Relaxed crystal structures

Y5AlTe4 (I4/m), relaxed in r2SCAN+rVV10:
{"group": "I4/m", "cell": {"a": 9.716, "c": 6.112}, "sites": [["Y", "2a", 0, 0, 0], ["Y", "8h", 0.2172, 0.4039, 0], ["Al", "2b", 0, 0, 0.5], ["Te", "8h", 0.0941, 0.696, 0]]}

Co8Pt3 (C2/m), relaxed in r2SCAN+rVV10:
{"group": "C2/m", "cell": {"a": 8.128, "b": 3.653, "c": 9.292, "beta": 105.58}, "sites": [["Co", "4i", 0.183, 0, 0.2716], ["Co", "4i", 0.2727, 0, 0.9107], ["Co", "4i", 0.3563, 0, 0.5461], ["Co", "4i", 0.4551, 0, 0.181], ["Pt", "2a", 0, 0, 0], ["Pt", "4i", 0.0914, 0, 0.6414]]}

Rh2Si (Pnma), relaxed in r2SCAN+rVV10:
{"group": "Pnma", "cell": {"a": 5.417, "b": 3.915, "c": 7.364}, "sites": [["Rh", "4c", 0.027, 0.25, 0.1976], ["Rh", "4c", 0.1598, 0.25, 0.5696], ["Si", "4c", 0.2214, 0.25, 0.8938]]}

YScZn (Pnma), relaxed in r2SCAN+rVV10:
{"group": "Pnma", "cell": {"a": 6.288, "b": 4.949, "c": 8.783}, "sites": [["Y", "4c", 0.1803, 0.25, 0.0795], ["Sc", "4c", 0.0131, 0.25, 0.6993], ["Zn", "4c", 0.2091, 0.25, 0.4064]]}

YScZn (P4/nmm), relaxed in r2SCAN+rVV10:
{"group": "P4/nmm", "origin": 2, "cell": {"a": 3.441, "c": 11.75}, "sites": [["Y", "2c", 0.25, 0.25, 0.1195], ["Zn", "2c", 0.25, 0.25, 0.7139], ["Sc", "2c", 0.25, 0.25, 0.4101]]}

YScZn (P4/nmm), relaxed in PBEsol:
{"group": "P4/nmm", "origin": 2, "cell": {"a": 3.414, "c": 11.557}, "sites": [["Y", "2c", 0.25, 0.25, 0.1165], ["Zn", "2c", 0.25, 0.25, 0.7165], ["Sc", "2c", 0.25, 0.25, 0.4089]]}

IrGa2 (Fddd), relaxed in r2SCAN+rVV10:
{"group": "Fddd", "origin": 2, "cell": {"a": 4.912, "b": 9.445, "c": 16.557}, "sites": [["Ir", "16g", 0.125, 0.125, 0.49], ["Ga", "16g", 0.125, 0.125, 0.0428], ["Ga", "16f", 0.125, 0.4788, 0.125]]}

NdCo2Ge2 (I4/mmm), relaxed in r2SCAN+rVV10:
{"group": "I4/mmm", "cell": {"a": 4.071, "c": 9.93}, "sites": [["Nd", "2a", 0, 0, 0], ["Co", "4d", 0, 0.5, 0.25], ["Ge", "4e", 0, 0, 0.3661]]}

NdCo2Ge2 (I4/mmm), relaxed in PBEsol:
{"group": "I4/mmm", "cell": {"a": 3.961, "c": 10.18}, "sites": [["Nd", "2a", 0, 0, 0], ["Co", "4d", 0, 0.5, 0.25], ["Ge", "4e", 0, 0, 0.3685]]}
